Relaxed surfaces of CdSiN2 (Pna21)

Miller indices refer to the conventional cell with roughly a = 5.4 Å, b = 6.8 Å, c = 5.3 Å. A slab's termination, or an adsorbate's site, needn't be the most stable one. Unless it was free, the lattice is the bulk crystal's, which may come from another functional.

A (011) slab (12 Cd, 24 N and 12 Si atoms), relaxed in r2SCAN with the first 16 atoms held:
48
Lattice="5.3795 0 0 0 8.523 0 0 0 25.8724" pbc="T T F"
N 2.02 0.545 11.326
N 0.669 4.807 11.326
Si 0.338 0.062 11.455
Si 2.352 4.324 11.455
N 4.71 1.395 11.99
N 3.359 5.657 11.99
Si 3.027 1.386 12.491
Si 5.042 5.648 12.491
N 2.488 3.031 12.622
N 0.202 7.292 12.622
Cd 0.407 2.714 13.505
Cd 2.283 6.976 13.505
N 2.892 0.566 14.027
N 5.178 4.828 14.027
Cd 3.096 4.047 14.547
Cd 4.973 8.308 14.547
N 1.996 3.644 7.322
N 0.693 7.906 7.322
Si 0.434 3.342 7.679
Si 2.255 7.603 7.679
N 3.4 0.249 7.863
N 4.669 4.511 7.863
Si 5.048 0.263 8.33
Si 3.021 4.525 8.33
N 0.158 1.911 8.518
N 2.532 6.173 8.518
Cd 2.382 1.726 9.153
Cd 0.308 5.987 9.153
N 2.921 3.775 9.931
N 5.148 8.037 9.931
Cd 4.979 3.024 10.455
Cd 3.09 7.285 10.455
N 0.672 1.57 15.479
N 2.017 5.831 15.479
Si 2.35 1.086 15.577
Si 0.339 5.347 15.577
N 3.35 2.411 16.18
N 4.72 6.673 16.18
Si 5.063 2.393 16.674
Si 3.007 6.654 16.674
N 0.199 4.053 16.763
N 2.491 8.315 16.763
Cd 2.274 3.832 17.61
Cd 0.416 8.094 17.61
N 5.253 1.613 18.233
N 2.816 5.874 18.233
Cd 3.181 1.018 18.528
Cd 4.888 5.279 18.528

A (123) slab (28 Cd, 56 N and 28 Si atoms), relaxed in r2SCAN with the first 45 atoms held:
112
Lattice="10.0787 0 0 -1.2695 12.6184 0 0 0 24.5504" pbc="T T F"
N 7.79 6.192 10.72
Cd 4.872 0.587 10.814
Cd 4.563 3.749 10.808
N 2.535 6.514 10.832
Si 4.213 6.955 10.846
Si 3.898 10.111 10.845
Cd 9.477 1.236 11.039
N 7.706 2.676 10.988
Cd 9.168 4.398 11.033
Si 8.892 7.495 11.034
N 7.986 8.998 11.026
Si 8.576 10.651 11.032
N 2.451 2.998 11.1
N 7.27 11.794 11.292
N 2.233 10.068 11.397
N 2.785 0.245 11.663
N 4.919 10.489 12.211
Si 2.296 1.79 12.336
Cd 2 4.885 12.304
Cd 1.691 8.047 12.299
N -0.336 10.812 12.323
Si 1.342 11.253 12.337
N 6.385 0.678 12.516
Si 6.975 2.33 12.523
Cd 6.606 5.534 12.53
N 4.834 6.974 12.479
Cd 6.297 8.696 12.524
Si 6.021 11.792 12.524
N -0.42 7.296 12.591
N 5.668 3.473 12.783
N 0.631 1.747 12.888
N -0.086 4.543 13.154
N 3.317 2.169 13.702
N 8.141 2.491 13.814
Si -0.26 2.932 13.828
Si -0.575 6.088 13.827
Cd -0.871 9.182 13.795
Cd -1.18 12.345 13.79
Cd 4.695 0.376 14.015
Si 4.419 3.472 14.015
N 3.513 4.976 14.007
Si 4.103 6.628 14.014
Cd 3.735 9.832 14.021
N 1.963 11.271 13.97
N 6.787 11.594 14.082
N -1.127 12.604 7.296
N 2.194 10.211 7.661
N 7.079 10.397 7.845
N 2.105 6.635 7.929
N 3.697 0.437 8.016
N 6.876 6.959 8.039
Cd 8.829 7.704 7.979
Cd 3.289 8.403 7.996
Si 9.604 1.251 8.125
Cd 9.229 4.703 8.068
Cd 3.785 5.297 8.081
Si 8.475 11.219 8.073
N 2.995 3.22 8.339
Si 2.969 11.494 8.299
N 7.992 1.506 8.405
Si 4.1 1.991 8.402
N 7.245 4.253 8.672
Cd 6.088 12.027 9.1
N 0.585 1.989 9.215
Cd 6.364 8.832 9.159
N 5.456 2.22 9.341
Si 7.128 2.68 9.33
Si 6.767 5.814 9.311
Cd 1.919 0.137 9.456
Si 1.72 3.248 9.519
N 0.795 4.73 9.498
Si 1.433 6.39 9.474
Cd 1.017 9.541 9.481
N -0.698 10.993 9.522
N 4.053 11.359 9.612
N 0.078 7.512 9.761
N 5.099 5.76 9.886
N 4.361 8.573 10.144
N 2.794 7.781 14.222
N 7.822 6.064 14.347
N 7.077 8.858 14.617
N 0.401 6.446 15.201
Cd 7.536 0.893 15.305
N 5.257 6.781 15.317
Si 6.665 10.381 15.347
N 0.424 2.899 15.435
Cd 7.32 4.124 15.37
Si 6.938 7.244 15.365
N 5.308 3.322 15.507
Cd 1.702 4.706 15.54
Si 1.615 7.636 15.56
N 0.705 9.198 15.579
Si 1.29 10.851 15.579
Cd 2.168 1.492 15.805
N 0.008 12.061 15.803
N 5.01 10.41 15.965
N 5.553 0.636 16.321
Si 3.919 11.591 16.516
Si 4.724 2.161 16.577
N 7.729 10.747 16.638
Si 8.618 12.118 16.614
Si 9.451 2.595 16.738
Cd 4.122 5.261 16.695
Cd 4.216 8.397 16.74
N 2.42 11.087 16.797
N 2.523 7.027 16.921
Cd 8.978 8.883 16.867
N 9.205 0.958 16.981
N 7.508 7.341 16.976
Cd 8.965 5.804 17.157
N 3.331 2.62 17.322
N 8.473 3.744 17.351

A (120) slab (16 Cd, 32 N and 16 Si atoms), relaxed in r2SCAN:
64
Lattice="5.2497 0 0 0 12.6821 0 0 0 24.6459" pbc="T T F"
N 1.744 10.763 7.152
N 2.217 1.73 7.389
Cd 0.11 1.319 7.592
Cd 0.081 4.43 7.711
N 1.705 7.289 7.762
Si 0.306 10.695 7.894
N 2.22 4.515 7.98
Si 0.117 7.589 7.961
N 4.825 9.167 8.191
Cd 2.666 12.459 8.162
N 4.321 6.352 8.346
Cd 2.652 9.21 8.362
Si 2.59 2.917 8.548
Si 2.594 6.059 8.561
N 4.81 12.011 8.659
N 4.321 2.877 8.924
N 1.691 2.683 10.062
N 2.25 6.226 10.292
Si 5.237 2.617 10.39
Si 5.235 12.164 10.384
Cd 0.009 5.806 10.499
N 1.683 11.848 10.496
Cd 0.016 9.076 10.585
N 2.246 9.083 10.752
N 4.827 1.045 11.029
N 4.315 10.965 11.238
Cd 2.576 1.059 11.329
Cd 2.594 4.228 11.365
Si 2.632 7.511 11.405
Si 2.597 10.692 11.379
N 4.823 3.886 11.545
N 4.344 7.442 11.772
N 1.719 7.258 12.874
N 2.199 10.814 13.101
Si 0.007 7.189 13.241
Cd 5.201 0.959 13.317
Si 5.221 4.008 13.267
Cd 5.219 10.472 13.281
N 1.69 3.735 13.408
N 2.202 0.973 13.617
N 4.871 5.617 13.894
N 4.308 2.852 14.149
Cd 2.641 5.624 14.061
Cd 2.633 8.893 14.147
Si 2.61 2.536 14.262
Si 2.613 12.083 14.256
N 4.875 8.474 14.354
N 4.316 12.017 14.584
N 1.696 11.823 15.722
N 2.185 2.689 15.987
Si 5.219 8.641 16.085
Si 5.215 11.783 16.098
Cd 0.027 5.49 16.284
N 1.697 8.348 16.3
Cd 0.041 2.241 16.484
N 2.2 5.533 16.455
Si 2.742 7.111 16.685
N 4.845 10.184 16.666
Si 2.931 4.005 16.752
N 4.33 7.411 16.884
Cd 2.706 10.27 16.935
Cd 2.735 0.699 17.054
N 4.842 0.288 17.257
N 4.369 3.936 17.494

A (123) slab (28 Cd, 56 N and 28 Si atoms), relaxed in r2SCAN with the first 47 atoms held:
112
Lattice="10.0787 0 0 -1.2695 12.6184 0 0 0 25.4053" pbc="T T F"
N 5.668 3.473 10.656
N 0.631 1.747 10.761
N -0.086 4.543 11.027
N 3.317 2.169 11.575
N 8.141 2.491 11.687
Si -0.26 2.932 11.701
Si -0.575 6.088 11.7
Cd -0.871 9.182 11.668
Cd -1.18 12.345 11.663
N 1.963 11.271 11.843
Cd 4.695 0.376 11.888
Si 4.419 3.472 11.888
N 3.513 4.976 11.88
Si 4.103 6.628 11.887
Cd 3.735 9.832 11.894
N 6.787 11.594 11.955
N 2.797 7.771 12.147
N 7.838 6.045 12.251
N 7.121 8.84 12.518
N 0.445 6.467 13.066
Cd 7.606 0.862 13.159
Cd 7.297 4.024 13.154
N 5.269 6.789 13.178
Si 6.948 7.23 13.192
Si 6.632 10.386 13.191
N 0.361 2.951 13.334
Cd 2.133 1.511 13.385
N 5.185 3.273 13.446
Cd 1.824 4.674 13.379
Si 1.548 7.77 13.379
N 0.642 9.273 13.371
Si 1.232 10.926 13.378
N -0.075 12.069 13.638
N 4.967 10.343 13.742
N 5.52 0.52 14.009
Cd 4.426 8.322 14.645
N 7.653 10.764 14.557
Si 5.03 2.066 14.682
Cd 4.735 5.16 14.65
N 2.398 11.087 14.669
Si 4.077 11.528 14.683
N 7.569 7.249 14.825
N 9.119 0.953 14.862
Si 9.709 2.605 14.869
Cd 9.34 5.809 14.876
Cd 9.031 8.971 14.87
Si 8.755 12.068 14.87
N 4.185 11.519 7.446
Cd 2.411 12.546 7.821
Cd 6.647 0.567 7.946
N 4.463 8.7 8.231
N 7.836 6.117 8.538
N 2.497 6.545 8.715
Si 3.935 10.254 8.665
N 7.666 2.42 8.788
Cd 4.413 3.304 8.845
N 8.061 8.996 8.813
N 2.363 2.945 8.896
Cd 8.861 4.287 8.901
Si 3.924 7.326 8.939
Cd 9.538 1.214 9.002
Si 8.579 7.436 9.166
N 2.252 10.228 9.205
N 7.285 11.807 9.196
Si 8.394 10.552 9.264
N 2.585 0.239 9.568
Cd 1.552 8.223 9.814
Cd 1.94 4.887 9.93
Cd 6.138 8.755 10.041
Si 2.285 1.804 10.172
N 4.891 10.566 10.151
N -0.339 10.786 10.226
Si 1.352 11.268 10.2
Cd 6.56 5.533 10.3
Si 6.974 2.278 10.397
N 4.869 6.939 10.358
Si 5.984 11.818 10.444
N 6.382 0.68 10.468
N -0.425 7.331 10.478
N 2.318 7.617 14.965
N 3.369 2.078 15.245
N 8.439 3.779 15.194
N 2.575 4.834 15.52
N 6.082 2.444 16.05
Si 6.984 3.831 16.015
Cd 2.913 0.083 16.097
N 0.769 2.632 16.174
Si 2.125 6.39 16.21
Cd 1.718 9.465 16.16
Cd 7.345 0.649 16.301
Si 2.407 3.231 16.257
N 4.701 11.553 16.338
N -0.351 11.833 16.293
N 6.248 5.279 16.437
Si 6.9 6.947 16.429
Cd 6.5 10.171 16.599
N 0.49 6.524 16.707
N 5.603 8.118 16.663
N -0.237 9.255 17.291
Cd -0.012 1.015 17.44
Si -0.587 7.565 17.39
Si -0.982 10.779 17.441
N 3.25 6.73 17.487
Si 4.123 8.11 17.454
Si 3.645 11.173 17.62
Cd 4.406 4.879 17.745
N 7.959 7.156 17.688
N 3.416 9.545 17.837
N 2.964 3.353 17.89
N 7.733 11.471 18.12
N 2.579 12.199 18.293
Cd 3.787 1.596 18.417

A (203) slab (28 Cd, 56 N and 28 Si atoms), relaxed in r2SCAN with the first 48 atoms held:
112
Lattice="6.7143 0 0 0 19.2531 0 0 0 23.8663" pbc="T T F"
N 3.895 3.637 10.124
N 6.176 13.264 10.124
Cd 2.524 0.266 10.248
Si 5.876 0.333 10.227
Cd 0.833 9.892 10.248
Si 4.195 9.96 10.227
Cd 5.881 4.633 10.538
Cd 4.19 14.26 10.538
Si 2.519 4.586 10.592
N 0.538 7.662 10.637
Si 0.838 14.212 10.592
N 2.819 17.288 10.637
N 1.139 3.523 10.806
N 4.496 8.332 10.809
N 2.218 13.15 10.806
N 5.575 17.958 10.809
N 6.176 1.383 11.59
N 3.895 11.009 11.59
Cd 2.524 7.638 11.715
Si 5.876 7.705 11.693
Cd 0.833 17.264 11.715
Si 4.195 17.332 11.693
Cd 4.19 2.379 12.005
Cd 5.881 12.005 12.005
Si 0.838 2.331 12.059
N 2.819 5.407 12.104
Si 2.519 11.958 12.059
N 0.538 15.034 12.104
N 2.218 1.269 12.273
N 5.575 6.077 12.276
N 1.139 10.895 12.273
N 4.496 15.704 12.276
N 6.176 8.755 13.057
N 3.895 18.381 13.057
Cd 0.833 5.383 13.182
Si 4.195 5.451 13.16
Cd 2.524 15.01 13.182
Si 5.876 15.077 13.16
Si 2.519 0.076 13.525
Cd 5.881 0.124 13.472
Si 0.838 9.703 13.525
Cd 4.19 9.75 13.472
N 0.538 3.153 13.57
N 2.819 12.779 13.57
N 4.496 3.822 13.743
N 2.218 8.641 13.739
N 5.575 13.449 13.743
N 1.139 18.267 13.739
Cd 2.249 4.525 7.187
N 4.004 8.239 7.166
Cd 1.108 14.151 7.187
N 6.068 17.866 7.166
N 2.926 2.535 7.623
Si 6.404 4.638 7.554
Cd 5.912 9.178 7.55
N 0.431 12.161 7.623
Si 3.667 14.264 7.554
Cd 4.16 18.805 7.55
N 1.142 8.083 7.891
Si 2.661 8.799 7.924
N 2.216 17.71 7.891
Si 0.697 18.426 7.924
N 5.668 3.205 7.951
N 4.403 12.831 7.951
Cd 0.973 2.378 8.6
Cd 2.385 12.004 8.6
Si 4.217 2.596 8.728
N 6.189 5.915 8.67
Si 5.854 12.222 8.728
N 3.882 15.542 8.67
Cd 4.203 6.792 8.923
Cd 5.868 16.418 8.923
Si 0.863 6.881 9.106
Si 2.495 16.508 9.106
N 0.563 0.298 9.21
N 2.794 9.925 9.21
N 2.222 5.785 9.318
N 1.135 15.412 9.318
N 4.498 0.967 9.364
N 5.573 10.594 9.364
N 3.939 6.48 14.52
N 6.133 16.107 14.52
Si 5.913 3.325 14.645
Si 4.158 12.951 14.645
Cd 2.557 3.053 14.686
Cd 0.8 12.68 14.686
Cd 5.997 7.343 14.959
Cd 4.074 16.969 14.959
N 2.948 0.807 15.122
Si 2.728 7.566 15.053
N 0.41 10.434 15.122
Si 0.629 17.192 15.053
N 5.701 1.799 15.427
N 4.37 11.425 15.427
N 1.3 6.663 15.497
N 2.058 16.289 15.497
Si 4.54 0.644 15.719
Si 5.532 10.271 15.719
N 6.253 4.542 15.841
N 3.818 14.168 15.841
Si 1.09 5.12 16.15
Si 2.267 14.746 16.15
Cd 0.947 0.771 16.203
N 4.889 8.802 16.179
Cd 2.41 10.397 16.203
N 5.182 18.429 16.179
Cd 4.203 5.079 16.392
N 3.466 8.501 16.375
Cd 5.869 14.706 16.392
N 6.606 18.128 16.375
N 2.313 4.139 16.667
N 1.045 13.765 16.667

A (132) slab (28 Cd, 56 N and 28 Si atoms), relaxed in r2SCAN with the first 46 atoms held:
112
Lattice="10.0787 0 0 3.0081 11.5872 0 0 0 26.537" pbc="T T F"
N 7.062 5.322 11.107
N 1.807 5.003 11.229
Si 10.088 9.443 11.207
Si 4.956 0.223 11.411
Si 12.643 11.277 11.615
N 9.598 7.826 11.686
N 11.753 9.764 11.657
Cd 7.552 2.102 11.779
N 4.243 10.93 11.887
Cd 2.078 1.46 12.024
N 9.067 10.611 12.009
N 3.845 6.769 12.09
N 5.999 8.707 12.061
Cd 10.114 3.934 12.194
Cd 4.641 3.292 12.439
Si 2.538 5.727 12.627
N 4.19 1.073 12.731
Si 7.217 5.193 12.831
N 9.014 0.754 12.852
Si 5.093 7.561 13.034
Si 9.772 7.027 13.238
N 6.727 3.577 13.31
N 8.882 5.515 13.28
Cd 7.689 9.44 13.403
N 11.45 6.68 13.511
N 6.196 6.362 13.633
Cd 12.294 8.798 13.648
N 0.973 2.519 13.714
N 3.128 4.457 13.685
Cd 10.251 11.272 13.818
Cd 4.778 10.63 14.063
Si 9.745 1.477 14.25
N 4.327 8.411 14.354
Si 4.345 0.944 14.454
N 9.151 8.092 14.476
Si 2.222 3.311 14.658
N 6.01 1.265 14.904
Si 6.901 2.778 14.862
N 6.864 10.914 14.933
Cd 4.817 5.19 15.026
N 8.579 2.431 15.135
N 0.257 0.208 15.308
N 3.324 2.112 15.257
Cd 9.423 4.548 15.272
N 11.189 9.857 15.337
Cd 7.38 7.023 15.441
N 9.395 8.151 7.267
N 11.422 10.289 7.408
Cd 3.33 10.792 7.663
Si 8.346 7.159 7.996
Si 10.682 8.909 8.095
Si 2.726 6.369 8.326
N 4.375 6.7 8.302
N 2.221 4.834 8.505
N 6.919 7.967 8.496
Cd 2.427 0.561 8.677
N 11.785 7.642 8.695
Si 5.281 8.017 8.705
N 8.616 5.739 8.809
Cd 7.84 10.009 8.791
Cd 7.563 0.109 8.918
N 6.559 3.692 8.883
N 9.862 9.584 9.535
N 4.673 9.239 9.642
Si 5.466 2.794 9.666
Si 7.777 4.526 9.689
Si 2.405 3.97 9.923
Si 9.988 2.13 9.974
N 1.558 2.419 9.953
Cd 10.437 6.264 9.985
N 9.456 0.566 10.108
N 5.881 1.287 10.331
N 8.929 3.359 10.347
N 4.068 3.521 10.274
Cd 4.963 5.646 10.325
N 6.7 11.053 10.45
Cd 2.859 8.278 10.559
Cd 7.547 7.524 10.887
Si 5.419 9.994 11.013
Cd 1.872 6.529 15.744
Si 9.874 8.854 15.878
N 1.423 4.052 16.071
Si 4.476 8.266 16.059
N 6.3 3.78 16.15
Si 12.436 10.637 16.335
N 6.142 8.552 16.435
N 4.016 6.624 16.527
Si 6.975 10.07 16.451
N 8.681 9.84 16.658
Cd 6.705 0.226 16.808
Cd 2.085 0.821 16.817
N 3.416 9.379 16.876
N 8.443 5.573 17.015
N 10.433 7.664 16.997
Cd 4.272 3.061 17.077
Cd 9.381 1.876 17.327
N 1.161 3.011 17.26
Si 6.956 4.862 17.27
N 11.667 11.501 17.638
N 6.41 10.954 17.849
Si 1.698 4.492 17.977
Si 9.531 6.575 18.081
Si 4.331 5.991 18.186
N 3.34 4.565 18.298
N 5.921 5.359 18.409
Cd 2.169 7.921 18.428
N 10.816 5.63 18.643
Cd 5.001 9.394 18.592
Cd 8.391 9.408 18.779
N 4.229 7.368 19.255
N 8.665 7.406 19.335
Cd 6.581 7.059 19.602

A (012) slab (20 Cd, 40 N and 20 Si atoms), relaxed in r2SCAN with the first 32 atoms held:
80
Lattice="5.3795 0 0 0 14.4183 0 0 0 26.2558" pbc="T T F"
N 0.669 4.587 10.857
N 5.178 13.547 10.994
Si 2.352 4.161 11.12
Cd 0.407 11.373 11.1
N 3.359 5.592 11.25
N 0.202 7.34 11.386
Si 5.042 5.727 11.732
Cd 3.096 12.948 11.716
N 2.02 0.505 12.079
N 2.892 9.464 12.216
Si 0.338 0.079 12.342
Cd 2.283 7.29 12.323
N 4.71 1.51 12.472
N 2.488 3.257 12.608
Cd 4.973 8.865 12.939
Si 3.027 1.645 12.954
N 0.669 10.841 13.302
N 5.178 5.382 13.439
Cd 0.407 3.208 13.545
Si 2.352 10.415 13.564
N 3.359 11.846 13.695
N 0.202 13.593 13.83
Cd 3.096 4.783 14.161
Si 5.042 11.98 14.176
N 2.02 6.758 14.524
N 2.892 1.3 14.661
Si 0.338 6.332 14.787
Cd 2.283 13.544 14.767
N 4.71 7.763 14.917
N 2.488 9.511 15.053
Cd 4.973 0.7 15.383
Si 3.027 7.898 15.399
N 1.999 2.374 7.424
N 2.622 10.967 7.457
N 4.686 3.445 7.646
Cd 1.58 9.11 7.587
Si 0.405 2.218 7.801
N 2.521 5.174 7.845
Cd 4.703 10.978 7.909
Cd 0.363 5.374 8.037
Si 3.019 3.565 8.124
N 5.377 7.521 8.401
N 0.597 12.611 8.497
Si 2.238 12.16 8.682
N 3.319 13.517 8.842
N 0.076 0.997 8.919
Cd 3.249 6.751 9.103
Si 4.973 13.779 9.25
Cd 2.378 0.957 9.508
N 2.107 8.593 9.75
N 2.927 3.151 9.845
Si 0.391 8.25 9.917
N 4.767 9.684 10.069
N 2.469 11.373 10.255
Cd 5.007 2.668 10.516
Si 3.086 9.794 10.511
N 0.668 2.656 15.763
Cd 0.36 9.508 15.76
N 5.18 11.666 15.916
Si 2.366 2.26 16.024
N 3.355 3.684 16.212
N 0.192 5.449 16.288
Si 5.053 3.816 16.644
Cd 3.099 11.035 16.647
N 2.807 7.518 17.1
N 2.059 12.932 17.099
Si 0.357 12.513 17.352
N 2.484 1.297 17.487
N 4.771 13.997 17.513
Si 3.093 14.194 17.485
Cd 2.085 5.061 17.553
Cd 4.864 6.866 17.837
Si 2.299 8.622 18.232
Cd 0.378 1.486 18.292
N 0.137 3.603 18.318
N 0.645 8.672 18.547
N 0.216 11.521 18.681
N 3.376 9.738 18.78
Si 5.018 10.028 18.777
Cd 4.085 4.688 19.517

A (113) slab (28 Cd, 56 N and 28 Si atoms), relaxed in r2SCAN with the first 43 atoms held:
112
Lattice="8.6035 0 0 1.4872 13.6449 0 0 0 25.584" pbc="T T F"
N 8.133 5.031 10.724
Cd 3.33 12.61 10.821
N 9.641 10.062 10.918
N 7.198 11.512 10.866
Si 6.426 5.256 11.063
N 2.326 2.214 11.346
N 5.609 3.716 11.272
Si 8.904 11.595 11.265
Cd 3.398 4.226 11.472
N 7.468 1.593 11.605
Si 5.911 10.627 11.668
Cd 0.396 3.265 11.873
N 6.358 8.952 11.933
Cd 2.968 9.697 12.036
N 4.77 1.156 12.339
Si 6.057 2.348 12.275
N 1.136 6.808 12.275
Cd 8.57 8.735 12.436
N 6.277 6.187 12.533
N 3.834 7.637 12.481
Si 3.063 1.381 12.678
Si 5.541 7.72 12.88
N 3.733 13.486 12.887
N 9.053 11.984 12.961
Cd 8.637 0.351 13.087
N 5.591 11.363 13.22
Si 2.547 6.752 13.283
N 2.994 5.077 13.548
Cd 7.123 13.034 13.488
Cd 8.208 5.822 13.651
N 6.376 2.933 13.89
Si 4.18 12.118 13.89
N 2.893 10.926 13.954
N 2.914 2.312 14.149
N 0.47 3.762 14.096
Cd 5.206 4.86 14.052
Si 9.79 11.151 14.294
Si 2.177 3.845 14.495
N 8.973 9.611 14.502
N 5.69 8.108 14.576
Cd 6.761 10.121 14.702
N 2.228 7.488 14.835
Si 7.787 2.877 14.898
N 1.098 5.206 7.529
Cd 9.245 7.272 7.513
Cd 4.03 7.806 7.45
N 6.298 12.622 7.531
N 6.323 4.09 7.74
N 3.888 5.679 7.673
Cd 7.111 10.488 7.85
Si 7.824 13.299 7.846
N 9.103 9.664 7.951
Cd 1.433 11.813 8.023
N 3.662 11.539 8.147
Si 4.752 12.799 8.19
Si 5.395 5.293 8.315
N 5.424 9.242 8.326
Si 2.527 4.861 8.426
Cd 8.299 3.759 8.483
N 2.929 3.191 8.73
Cd 5.082 2.629 8.872
N 6.392 0.836 9.056
Si 4.131 10.117 9.068
N 2.867 8.912 9.161
N 2.992 0.399 9.273
N 0.47 1.797 9.274
Si 1.158 9.125 9.46
Si 2.143 1.924 9.6
N 5.679 6.136 9.77
N 8.926 7.613 9.75
Cd 6.749 8.15 9.772
Si 7.862 0.876 10.048
N 2.248 5.531 10.039
Cd 3.726 7.16 10.308
N 9.749 12.825 10.322
Cd 6.385 13.523 10.512
Si 0.784 6.202 10.667
N 4.485 10.699 10.691
Cd 3.732 9.125 14.924
N 8.185 1.185 15.186
Cd 4.859 1.789 15.154
Si 9.41 8.269 15.497
N 4.409 12.651 15.516
N 8.166 7.045 15.598
Cd 1.818 0.945 15.71
N 7.119 13.429 15.728
N 9.63 12.077 15.807
Si 6.482 7.296 15.955
N 5.703 5.707 16.149
N 2.426 4.311 16.164
Si 8.837 13.604 16.176
Cd 3.613 6.27 16.441
N 7.598 3.615 16.522
Si 5.77 12.625 16.571
Si 6.063 4.196 16.763
N 6.225 10.937 16.892
Cd 0.725 5.663 16.983
N 1.115 9.055 17.018
Cd 2.93 11.681 16.972
Si 3.13 3.2 17.208
Cd 8.401 10.726 17.198
N 4.834 3.171 17.294
N 6.174 8.158 17.36
Si 5.38 9.558 17.443
N 3.709 9.668 17.697
N 2.25 1.955 17.801
Si 2.448 8.454 17.803
N 7.428 0.287 17.862
Cd 8.732 1.953 17.946
N 5.249 13.24 18.078
N 2.438 6.846 18.163
Cd 5.431 0.858 18.405
